Relaxed structures: amorphous Al61Zr32Si7 oxide

A learned potential made each cell by melting and quenching, and DFT then relaxed it at 0 K.

A cell of the glass, with its volume free (Al22O63Si3Zr12), relaxed in r2SCAN+rVV10:
100
Lattice="10.6559 0 0 0 10.6559 0 0 0 10.6559" pbc="T T T"
O 5.336 4.955 0.077
O 2.407 7.903 0.143
O 0.054 2.758 0.261
Al 6.643 3.771 0.44
Zr 4.296 6.829 0.396
Zr 5.436 0.742 0.539
Al 10.044 7.819 0.488
Al 1.495 1.534 0.574
O 8.453 7.232 0.65
O 6.124 7.662 0.636
Al 1.814 8.95 1.436
O 1.665 0.069 1.594
O 6.757 10.442 1.662
Si 0.027 3.43 1.806
O 7.399 4.783 1.76
O 6.359 2.546 1.88
O 0.378 8.012 1.939
O 4.187 1.09 1.983
O 0.397 4.972 2.096
O 1.394 2.591 2.247
O 4.901 6.369 2.233
Zr 7.065 6.731 2.3
O 9.384 2.94 2.6
Al 7.73 3.352 2.752
O 3.032 9.069 2.762
Al 2.952 0.191 2.87
Si 6.86 10.111 3.236
O 8.919 6.382 3.356
O 3.775 3.817 3.457
Zr 0.371 6.487 3.459
O 6.624 8.52 3.472
O 2.489 6.583 3.583
Zr 5.1 2.209 3.685
Al 2.23 2.933 3.803
O 8.329 10.549 3.763
Zr 4.302 5.74 4.027
O 5.674 0.252 4.115
O 3.032 1.416 4.089
O 6.939 3.151 4.295
O 6.384 6.149 4.272
Al 2.796 8.295 4.361
O 1.022 8.125 4.835
Al 8.597 6.068 5.096
O 4.368 7.668 5.105
O 1.367 3.453 5.174
Al 6.372 7.788 5.177
O 2.864 9.831 5.28
O 10.404 5.996 5.404
Zr 8.919 0.427 5.553
O 8.209 7.676 5.596
O 0.576 0.722 5.708
O 4.819 2.422 5.818
O 9.328 2.469 5.753
O 3.708 5.285 5.941
Al 7.642 3.064 5.991
O 7.214 1.245 6.144
O 6.631 9.369 6.12
Al 0.364 2.516 6.213
O 7.889 4.877 6.15
Si 1.864 10.51 6.346
Zr 5.318 0.247 6.465
Al 4.086 3.759 6.711
Zr 0.442 7.506 6.669
O 6.196 6.815 6.872
O 9.143 9.807 7.084
Zr 4.23 7.007 7.228
Al 7.933 8.464 7.188
O 2.838 0.758 7.286
O 1.052 9.458 7.347
O 4.464 9.152 7.404
Al 6.79 5.151 7.603
O 7.01 3.293 7.663
O 9.435 7.334 7.826
O 1.99 6.882 7.868
O 0.469 2.159 7.964
O 3.007 3.229 7.959
O 5.001 4.789 7.97
O 6.002 0.509 8.416
O 9.957 4.377 8.521
Al 2.124 1.772 8.584
O 7.126 8.681 8.819
Zr 10.276 10.488 8.763
O 8.837 1.296 8.889
Al 7.115 2.015 8.859
Al 9.415 5.911 8.918
Al 5.376 9.266 8.914
O 7.614 5.902 9.069
O 4.797 7.411 9.154
Al 9.669 2.905 9.372
Al 1.73 6.694 9.635
O 1.245 0.586 9.701
Zr 3.99 3.86 9.657
O 5.654 2.5 10.017
O 0.038 6.571 10.037
Al 7.239 7.384 9.995
O 8.013 3.163 10.162
O 2.845 5.454 10.16
O 10.06 9.282 10.231
O 2.834 2.301 10.307
O 4.625 9.856 10.38

A cell of the glass, with its volume free (Al24O64Si2Zr12), relaxed in r2SCAN+rVV10:
102
Lattice="10.5373 0 0 0 10.5373 0 0 0 10.5373" pbc="T T T"
O 4.052 1.862 0.127
O 6.117 7.686 0.156
Zr 8.786 2.5 0.272
O 6.682 2.595 0.322
Al 1.356 4.315 0.334
Zr 5.05 5.961 0.343
O 3.675 8.965 0.404
O 0.044 3.133 0.742
O 9.242 5.84 0.793
Zr 2.213 7.611 1.085
Al 7.283 8.516 1.193
Zr 4.793 10.418 1.342
O 2.301 3.347 1.476
Al 1.134 1.678 1.599
O 0.061 8.179 1.568
O 5.193 4.335 1.711
O 1.517 5.687 1.681
O 10.466 0.264 1.755
O 6.599 9.965 1.815
Al 3.748 2.512 1.853
O 4.186 6.93 2.017
Al 6.48 2.972 2.087
O 2.853 0.883 2.228
O 8.266 2.775 2.255
O 7.63 7.324 2.391
O 5.238 1.703 2.485
Zr 9.42 6.755 2.635
O 2.091 8.777 2.791
Al 0.338 9.446 2.913
O 0.666 2.604 3.209
O 10.086 4.872 3.339
Al 9.56 3.201 3.352
Zr 1.675 4.536 3.363
Al 4.887 4.738 3.524
O 4.471 9.345 3.531
O 3.637 3.287 3.576
Al 2.778 10.274 3.643
O 6.295 3.599 3.799
Al 4.468 7.37 3.791
O 9.649 8.614 3.865
O 1.057 0.049 4.063
O 3.422 5.648 4.099
O 5.846 6.139 4.157
Al 4.694 2.083 4.402
O 6.35 1.181 4.783
Al 5.529 10.159 4.848
O 3.626 0.747 4.929
O 8.806 2.893 4.945
O 8.713 6.446 4.922
O 1.249 5.922 5.005
O 6.601 8.777 5.062
Al 6.932 2.833 5.276
Al 7.079 5.918 5.411
Al 0.482 0.533 5.609
O 4.049 7.489 5.617
Zr 8.577 8.644 5.623
O 5.06 2.936 5.925
Al 2.835 6.146 5.904
Al 10.264 6.156 5.875
O 9.349 0.014 5.985
O 0.598 2.217 6.056
Si 9.825 3.105 6.302
O 7.136 4.351 6.301
O 1.688 10.105 6.437
O 4.917 9.914 6.515
O 10.23 7.783 6.579
Al 5.442 8.182 6.582
O 10.096 4.631 6.665
Al 3.34 0.144 6.845
O 6.828 6.976 6.776
O 3.185 4.731 7.053
Al 4.059 3.23 7.306
O 8.881 2.477 7.442
O 2.023 6.773 7.485
O 7.676 9.231 7.608
O 3.257 1.695 7.811
Zr 1.249 8.647 7.854
Zr 8.538 0.452 7.963
Zr 7.103 3.878 8.276
O 5.207 7.984 8.349
O 3.045 9.642 8.331
O 6.893 1.725 8.41
O 10.29 9.925 8.451
Al 2.304 5.36 8.593
O 5.132 3.371 8.704
O 8.949 6.517 8.664
Zr 7.244 7.574 8.887
Al 4.382 9.174 9.31
O 2.259 3.674 9.39
O 6.459 5.534 9.362
Al 2.596 1.926 9.505
O 8.797 4.084 9.502
Al 5.584 1.8 9.633
O 0.641 5.434 9.605
Si 9.553 5.559 9.789
O 5.423 10.519 9.848
O 1.239 8.344 9.91
O 8.941 0.765 9.982
O 3.255 6.106 10.024
O 1.403 1.015 10.386
O 8.439 8.71 10.393
Zr 10.289 9.718 10.509

A cell of the glass, with its volume free (Al22O63Si3Zr12), relaxed in r2SCAN+rVV10:
100
Lattice="10.6634 0 0 0 10.6634 0 0 0 10.6634" pbc="T T T"
O 5.891 7.836 0.013
O 4.021 10.303 0.048
O 8.265 8.537 0.122
Al 2.616 4.214 0.173
Zr 9.68 10.06 0.151
O 0.973 3.52 0.485
O 5.576 2.194 0.639
O 5.987 4.783 0.708
O 9.903 1.278 0.928
Zr 4.59 6.49 0.867
O 1.324 9.62 1.1
O 8.95 3.548 1.195
Al 4.887 0.653 1.279
Al 7.603 4.661 1.459
Al 10.538 2.755 1.634
O 3.576 4.496 1.791
Zr 7.167 8.315 1.801
Al 5.179 3.392 1.914
O 8.32 6.216 1.956
O 5.995 10.046 1.97
O 3.026 7.213 2.124
O 8.942 9.541 2.15
O 5.654 6.856 2.586
O 4.531 1.908 2.844
O 6.689 3.873 2.845
O 0.693 5.725 2.779
Zr 2.06 8.934 2.774
Al 9.692 6.129 3.042
O 3.626 9.946 3.126
O 0.488 2.736 3.218
Zr 2.541 5.623 3.421
Al 9.54 9.41 3.744
O 9.793 7.651 3.945
O 6.911 8.451 3.926
O 0.586 9.866 4.021
Zr 5.448 9.893 4.049
O 6.503 0.923 4.352
O 9.25 5.035 4.377
Al 5.711 7.047 4.395
O 2.534 3.944 4.501
Al 4.931 1.872 4.584
Si 1.286 2.899 4.591
Zr 7.388 4.031 4.732
O 1.818 7.43 4.691
O 4.056 6.161 4.872
O 8.505 2.49 5.008
O 1.895 1.515 5.101
O 8.849 10.189 5.119
O 5.497 3.335 5.303
Al 0.171 7.463 5.341
Al 7.893 0.966 5.408
O 6.513 5.825 5.381
O 4.878 8.42 5.389
Al 1.069 0.074 5.512
O 4.494 0.537 5.632
O 0.305 3.502 5.76
Si 9.909 4.684 5.883
O 2.329 9.697 6.138
Zr 3.16 7.81 6.305
O -0.001 6.046 6.364
Zr 4.887 4.931 6.496
O 10.313 8.538 6.573
O 8.571 4.44 6.749
O 10.624 0.558 6.848
Al 9.284 9.98 6.93
Al 3.601 10.625 6.996
O 7.848 0.488 7.11
O 3.793 6.328 7.523
O 3.937 3.51 7.637
O 2.757 1.046 8.026
O 6.23 4.81 7.975
O 1.713 7.614 8.124
O 3.846 9.257 8.106
Al 0.35 1.497 8.313
O 1.36 3.03 8.271
Si 2.911 2.582 8.447
Al 8.049 4.976 8.406
Zr 10.213 7.309 8.392
O 8.003 6.807 8.491
O 8.988 9.175 8.511
Al 6.961 0.52 8.629
O 5.726 1.72 8.572
O 9.824 5.289 8.947
O 6.314 9.539 8.863
Al 2.844 6.403 9.027
O 9.917 2.586 9.175
Al 7.524 8.305 9.227
O 0.59 0.124 9.414
Zr 5.534 3.463 9.471
Al 0.329 4.064 9.462
O 7.623 3.641 9.655
O 1.651 5.296 9.678
Al 4.795 9.047 9.681
Zr 1.941 9.324 9.787
O 8.082 0.705 9.989
O 3.35 2.795 10.002
O 4.011 5.256 9.98
O 3.425 7.751 10.125
O 0.205 8.259 10.055
Al 8.695 2.334 10.427

A cell of the glass, with its volume free (Al22O61Si2Zr12), relaxed in r2SCAN+rVV10:
97
Lattice="10.5569 0 0 0 10.5569 0 0 0 10.5569" pbc="T T T"
Al 8.967 1.108 0.187
O 3.96 9.084 0.445
O 2.915 4.206 0.519
O 2.758 0.637 0.705
O 5.459 0.765 0.709
O 10.34 0.231 0.926
Al 7.823 7.998 0.988
Al 4.507 7.552 1.071
Al 10.547 9.002 1.172
Si 4.162 10.479 1.246
O 8.811 3.983 1.443
Al 6.578 2.101 1.455
O 7.953 0.914 1.637
Al 7.478 5.119 1.553
O 5.13 3.173 1.751
Si 3.561 3.622 1.864
O 8.353 6.567 1.878
O 6.069 7.813 1.938
Zr 1.259 0.982 2.238
O 0.366 7.208 2.228
O 8.867 8.922 2.193
O 3.342 7.17 2.361
O 1.336 9.468 2.396
O 2.732 2.434 2.612
O 4.225 10.199 2.815
O 6.41 5.276 2.894
Al 1.828 7.905 2.939
Al 8.435 10.445 2.935
O 10.444 2.308 2.988
O 7.234 2.816 3.063
Al 8.995 3.289 3.153
O 3.69 4.596 3.219
Al 6.242 6.923 3.485
Zr 9.447 6.868 3.571
Al 3.519 6.216 3.91
O 7.018 10.22 3.917
Zr 5.636 3.744 4.036
Al 5.317 0.039 4.093
O 9.687 0.045 4.11
O 9.153 4.889 4.117
O 1.621 0.793 4.2
O 5.006 1.734 4.246
O 7.588 7.579 4.429
O 2.121 7.1 4.541
O 5.017 6.542 4.636
Al 0.06 1.566 4.814
Zr 3.021 2.106 4.916
O 9.041 2.416 5.03
O 10.37 7.99 5.126
Al 7.083 9.049 5.294
O 5.336 9.418 5.448
O 1.216 2.959 5.551
Al 9.866 9.626 5.553
O 4.201 3.629 5.703
O 6.717 4.006 5.797
Zr 8.751 3.969 6.117
O 0.234 0.34 6.325
O 3.221 0.715 6.34
O 8.352 9.455 6.416
O 10.233 5.487 6.631
Zr 1.307 7.117 6.574
O 2.254 5.413 6.682
Al 1.077 4.098 6.93
Al 5.387 3.632 7
Al 1.769 0.067 7.084
O 2.248 8.901 7.108
Zr 4.419 9.258 7.305
O 10.134 3.093 7.588
O 7.637 7.105 7.721
O 5.814 2.15 7.798
Al 9.156 6.187 7.921
O 4.745 7.457 7.858
O 10.144 7.809 7.941
O 8.008 4.669 8.006
O 6.333 9.78 7.989
O 4.882 4.742 8.272
O 1.869 3.527 8.505
Zr 8.215 8.932 8.547
O 1.407 0.639 8.741
Al 0.644 2.256 8.797
Zr 6.087 6.353 8.93
O 1.749 6.58 8.903
O 3.967 10.453 8.893
Zr 6.092 0.856 9.163
Zr 3.067 5.144 9.245
O 8.193 0.207 9.426
O 9.852 5.754 9.534
Al 0.306 7.398 9.589
Zr 8.737 4.01 9.838
Al 2.439 10.071 9.864
O 6.902 8.072 10.013
O 10.05 2.399 10.116
O 7.304 2.4 10.333
O 4.48 6.372 10.339
O 1.255 8.782 10.309
O 7.068 5.203 10.431
O 9.392 8.252 10.422

A cell of the glass, with its volume free (Al22O61Si3Zr11), relaxed in r2SCAN+rVV10:
97
Lattice="10.499 0 0 0 10.499 0 0 0 10.499" pbc="T T T"
O 5.517 1.435 0.189
O 2.91 2.069 0.213
Zr 5.522 9.829 0.218
O 8.3 6.273 0.311
O 0.375 5.786 0.704
O 7.654 0.431 0.938
Zr 9.823 3.798 0.883
Zr 6.832 4.883 0.904
Al 4.343 2.504 0.958
O 6.667 8.216 1.007
O 5.082 4.058 1.074
O 10.114 9.924 1.401
O 9.917 1.961 1.607
O 1.886 8.13 1.791
O 4.374 9.733 1.954
O 1.766 0.6 2.265
O 0.834 3.831 2.337
O 8.308 4.211 2.316
O 3.646 6.538 2.311
Zr 1.641 5.719 2.367
Al 1 9.53 2.506
O 4.022 2.079 2.621
Zr 8.831 0.457 2.689
O 6.28 5.761 2.833
Al 3.7 8.256 2.829
Al 3.435 0.451 2.905
Al 0.85 2.079 2.853
Zr 6.949 7.798 3.001
Al 4.589 5.436 3.43
O 2.919 4.538 3.54
O 8.707 7.158 3.519
O 7.158 1.733 3.689
O 7.326 9.751 3.652
O 10.295 9.415 3.784
Zr 7.182 3.722 3.944
O 2.691 9.359 3.887
O 5.16 8.089 3.956
O 10.095 1.558 4.09
Al 3.6 2.953 4.145
O 5.209 3.837 4.137
O 1.158 6.355 4.22
O 2.006 2.115 4.302
Al 6.274 0.42 4.497
O 4.498 0.558 4.508
Zr 10.081 7.729 4.824
O 4.019 6.182 5.023
Al 2.515 5.3 5.207
Al 3.353 10.03 5.421
Al 0.712 1.737 5.558
O 7.925 3.707 5.703
O 3.265 3.714 5.849
Al 5.006 7.389 5.8
O 6.628 6.91 6.046
O 9.361 6.161 6.109
O 8.643 8.742 6.229
O 6.548 0.324 6.298
O 2.166 0.444 6.318
O 0.304 3.434 6.275
Al 9.271 4.412 6.445
O 4.266 8.915 6.393
O 0.724 8.515 6.477
O 10.272 0.68 6.785
O 1.905 5.726 6.773
Al 8.089 7.172 6.881
O 4.916 2.175 7.001
Si 3.779 3.258 7.308
Zr 8.493 10.452 7.251
Al 1.468 7.268 7.42
Al 1.181 10.029 7.461
Si 5.722 0.946 7.626
O 4.466 6.969 7.796
O 2.422 2.754 8.078
Zr 0.866 4.353 8.162
O 4.511 4.366 8.217
O 9.44 4.518 8.199
O 2.343 8.583 8.273
Al 4.344 8.752 8.268
O 4.663 0.055 8.454
O 7.062 1.293 8.511
O 8.418 7.23 8.607
O 0.718 6.39 8.762
Si 4.504 5.813 8.935
O 6.177 8.719 9.03
O 8.941 10.068 9.053
O 1.057 0.274 9.19
Al 1.776 1.87 9.531
O 0.53 3.116 9.787
O 3.145 5.915 9.837
O 5.901 6.014 9.785
Al 9.763 6.735 9.823
Al 7.092 7.406 9.833
O 0.18 8.267 10.085
O 3.898 8.656 10.136
Zr 2.162 7.651 10.246
Al 10.237 9.945 10.167
Al 7.226 1.694 10.285
O 7.854 3.31 10.484

A cell of the glass, with its volume free (Al22O61Si2Zr12), relaxed in r2SCAN+rVV10:
97
Lattice="10.2881 0 0 0 10.2881 0 0 0 10.2881" pbc="T T T"
O 5.093 0.695 0.325
O 6.71 3.287 0.281
Al 5.425 7.135 0.293
Al 8.93 0.435 0.384
Al 1.939 0.968 0.437
O 0.155 1.29 0.453
O 9.603 6.695 0.506
Al 0.191 3.145 0.601
O 0.767 4.845 0.567
O 7.061 6.484 0.611
Al 8.297 7.891 0.63
Zr 2.781 4.978 0.707
O 2.033 2.777 0.868
O 4.566 8.643 0.902
Zr 7.916 4.629 1.265
O 4.548 5.96 1.312
Al 6.069 9.889 1.282
O 7.715 0.452 1.657
O 4.263 3.229 1.744
O 2.026 6.958 1.671
O 2.638 0.567 2.044
O 9.452 3.416 2.115
O 8.7 8.327 2.326
Zr 2.977 8.641 2.354
Al 2.848 2.312 2.501
Zr 0.079 7.125 2.499
O 6.408 4.514 2.619
O 8.768 5.729 3.035
Al 5.151 5.844 3.048
O 5.866 9.581 3.034
O 1.011 8.852 3.069
Al 5.311 3.145 3.273
O 1.68 3.275 3.404
O 4.273 7.44 3.405
O 6.736 2.076 3.637
Zr 7.686 0.212 3.707
O 4.017 1.938 3.831
Zr 10.268 3.914 3.955
O 6.477 6.67 4.117
O 4.496 4.614 4.178
O 0.66 5.96 4.218
Si 7.919 5.977 4.418
Al 5.562 8.283 4.372
O 3.023 9.418 4.561
Al 0.997 9.657 4.646
O 9.147 2.31 4.736
O 9.503 10.017 4.751
Al 3.315 0.832 4.93
O 7.918 4.544 5.117
O 7.027 9.053 5.067
Al 7.414 2.84 5.153
O 1.562 1.024 5.411
O 8.783 6.958 5.465
O 1.095 8.361 5.845
O 5.796 3.032 5.881
Al 4.608 4.288 5.906
O 7.345 1.157 6.047
O 4.723 8.044 6.004
O 0.367 4.14 6.131
Al 2.923 8.215 6.18
Zr 0.548 6.349 6.287
Al 8.082 8.366 6.258
Zr 9.405 1.036 6.373
O 4.04 1.149 6.487
O 2.54 6.446 6.662
Al 5.76 1.449 6.937
O 3.167 3.786 6.853
O 4.978 5.54 7.127
Zr 2.314 1.976 7.404
Al 5.493 7.199 7.365
O 8.823 9.541 7.351
O 8.769 2.847 7.483
O 7.105 7.825 7.628
Si 10.072 3.823 7.659
O 2.762 9.166 7.716
O 0.598 0.794 7.769
Al 3.3 5.292 7.96
O 5.734 10.148 8.003
O 9.808 5.339 8.094
O 0.361 7.429 8.201
O 6.045 2.484 8.354
O 1.03 3.209 8.485
Zr 0.732 9.245 8.637
Al 7.356 9.561 8.581
O 4.765 7.5 8.952
Al 7.699 2.65 9.075
O 3.106 1.347 9.178
Zr 4.12 9.568 9.222
O 7.99 0.902 9.255
O 2.223 5.983 9.253
O 3.895 4.27 9.399
Al 0.409 6.076 9.509
O 8.995 3.571 9.919
O 9.398 9.144 10.028
Zr 4.895 2.644 10.076
O 6.871 8.872 10.246
O 2.072 9.512 10.201
